Relaxed point defects in ZnMgS2 (Pna21)

Each is one defect in a periodic cell, named by the atoms that it adds and removes. Nearby atoms may have rearranged, and its site needn't be the most stable one. Unless it was free, the lattice is the bulk crystal's, which may come from another functional.

One Zn vacancy (Mg40S80Zn39, charge -2), relaxed in r2SCAN+rVV10:
159
Lattice="0 15.6333 0 6.7502 7.8166 -12.6858 -13.5005 7.8166 -6.3429" pbc="T T T"
S -6.263 16.54 -16.731
S -2.856 18.618 -16.681
S -6.248 24.375 -16.681
S -2.865 26.431 -16.687
S -2.754 14.601 -16.588
S -6.143 20.573 -16.584
S -2.764 22.422 -16.587
S -6.142 28.383 -16.58
Zn -3.931 12.722 -15.868
Zn -0.555 14.65 -15.854
Zn -7.245 14.729 -15.856
Mg -4.047 16.602 -15.938
Mg -7.308 18.496 -15.93
Mg -0.593 18.574 -15.867
Zn -3.926 20.505 -15.866
Zn -7.29 22.452 -15.855
Mg -3.963 24.42 -15.87
Mg -7.336 26.404 -15.874
Mg -0.581 26.388 -15.863
Zn -0.545 22.472 -15.846
S -3.883 12.651 -13.515
S 2.84 12.671 -13.513
S -7.262 14.695 -13.486
S -0.511 14.712 -13.513
S -3.883 20.471 -13.514
S 2.878 20.485 -13.501
S -7.264 22.52 -13.511
S -0.509 22.528 -13.507
S -0.619 10.691 -13.415
S -3.987 16.671 -13.442
S 2.771 16.665 -13.418
S -7.372 18.511 -13.435
S -0.61 18.515 -13.415
S -3.995 24.48 -13.417
S 2.764 24.486 -13.405
S -7.37 26.319 -13.421
Zn -2.84 10.747 -12.685
Zn 3.992 10.771 -12.713
Mg -6.174 12.688 -12.696
Mg 0.577 12.695 -12.691
Mg -9.544 14.661 -12.694
Mg -2.804 14.682 -12.716
Mg 3.98 14.655 -12.703
Zn -6.21 16.617 -12.705
Zn 0.547 16.615 -12.688
Zn -9.579 18.563 -12.686
Zn -2.842 18.553 -12.694
Zn 3.931 18.575 -12.689
Mg -6.177 20.494 -12.708
Mg 0.6 20.514 -12.695
Mg -9.549 22.491 -12.675
Mg -2.794 22.481 -12.694
Mg 4.075 22.511 -12.712
Zn -6.22 24.427 -12.68
Zn 0.567 24.432 -12.68
Zn -9.593 26.368 -12.666
S 0.501 8.738 -10.338
S -9.635 10.782 -10.342
S -2.873 10.798 -10.343
S 3.864 10.811 -10.345
S -2.772 14.597 -10.262
S 3.984 14.601 -10.252
S -6.255 16.557 -10.348
S 0.496 16.558 -10.35
S -9.628 18.61 -10.345
S -2.878 18.618 -10.347
S 3.869 18.614 -10.345
S -6.143 20.573 -10.255
S -6.251 24.378 -10.339
S 3.992 6.775 -10.244
S -6.146 12.748 -10.245
S 0.601 12.76 -10.245
S -9.525 14.6 -10.246
S 0.605 20.573 -10.248
S -9.521 22.427 -10.244
S -2.767 22.42 -10.246
Mg -3.968 8.784 -9.518
Mg 2.815 8.78 -9.547
Mg -7.361 10.753 -9.502
Mg -0.581 10.755 -9.523
Zn -10.676 12.69 -9.487
Zn -3.928 12.706 -9.505
Zn 2.838 12.696 -9.509
Zn -7.304 14.649 -9.507
Zn -0.553 14.652 -9.506
Mg -10.717 16.598 -9.513
Mg -3.97 16.597 -9.538
Mg 2.789 16.597 -9.529
Mg -7.343 18.574 -9.529
Mg -0.591 18.575 -9.528
Zn -10.675 20.53 -9.495
Zn -3.928 20.523 -9.505
Zn 2.84 20.54 -9.512
Zn -7.311 22.468 -9.498
Zn -0.543 22.468 -9.501
Mg -10.749 24.414 -9.409
S 2.862 4.826 -7.17
S -0.504 6.88 -7.164
S -10.615 12.65 -7.165
S -3.867 12.66 -7.171
S 2.869 12.659 -7.171
S -7.248 14.71 -7.168
S -0.503 14.711 -7.18
S -10.622 20.47 -7.166
S -3.876 20.463 -7.172
S -7.243 22.516 -7.168
S -3.974 8.845 -7.075
S 2.761 8.848 -7.083
S -7.325 10.709 -7.066
S -0.612 10.69 -7.08
S -10.731 16.665 -7.067
S -3.984 16.669 -7.095
S 2.759 16.663 -7.092
S -7.353 18.512 -7.081
S -0.615 18.503 -7.092
S -10.741 8.859 -7.044
Zn -9.597 10.669 -6.364
Mg -12.937 12.6 -6.368
Mg -9.547 14.652 -6.35
Mg -12.943 20.596 -6.364
Mg -9.577 22.553 -6.371
Mg 0.583 4.857 -6.332
Mg -2.788 6.843 -6.338
Zn -6.21 8.797 -6.343
Zn 0.548 8.795 -6.336
Zn -2.83 10.747 -6.331
Mg -6.154 12.698 -6.34
Mg 0.585 12.696 -6.348
Mg -2.782 14.678 -6.341
Zn -12.961 16.611 -6.339
Zn -6.202 16.617 -6.337
Zn 0.545 16.616 -6.307
Zn -9.587 18.576 -6.345
Zn -2.824 18.557 -6.323
Mg -6.165 20.511 -6.344
S -6.237 8.741 -3.998
S 0.498 8.745 -4
S -2.868 10.803 -3.994
S 0.492 16.543 -4.01
S -6.232 16.557 -3.999
S -2.861 18.614 -4.001
S -6.134 4.935 -3.902
S 0.608 4.923 -3.902
S -2.754 6.782 -3.898
S 0.619 12.747 -3.925
S -6.135 12.762 -3.896
S -2.765 14.6 -3.919
Zn -3.908 4.88 -3.152
Mg -3.953 8.782 -3.175
Mg -0.575 10.776 -3.158
Mg -3.936 16.596 -3.151
Mg -0.577 2.908 -3.071
Zn -0.526 6.818 -3.149
Zn -3.909 12.725 -3.147
Zn -0.54 14.634 -3.066
S -0.481 6.879 -0.82
S -0.461 14.744 -0.828
S -0.619 2.857 -0.708
S -0.593 10.697 -0.719
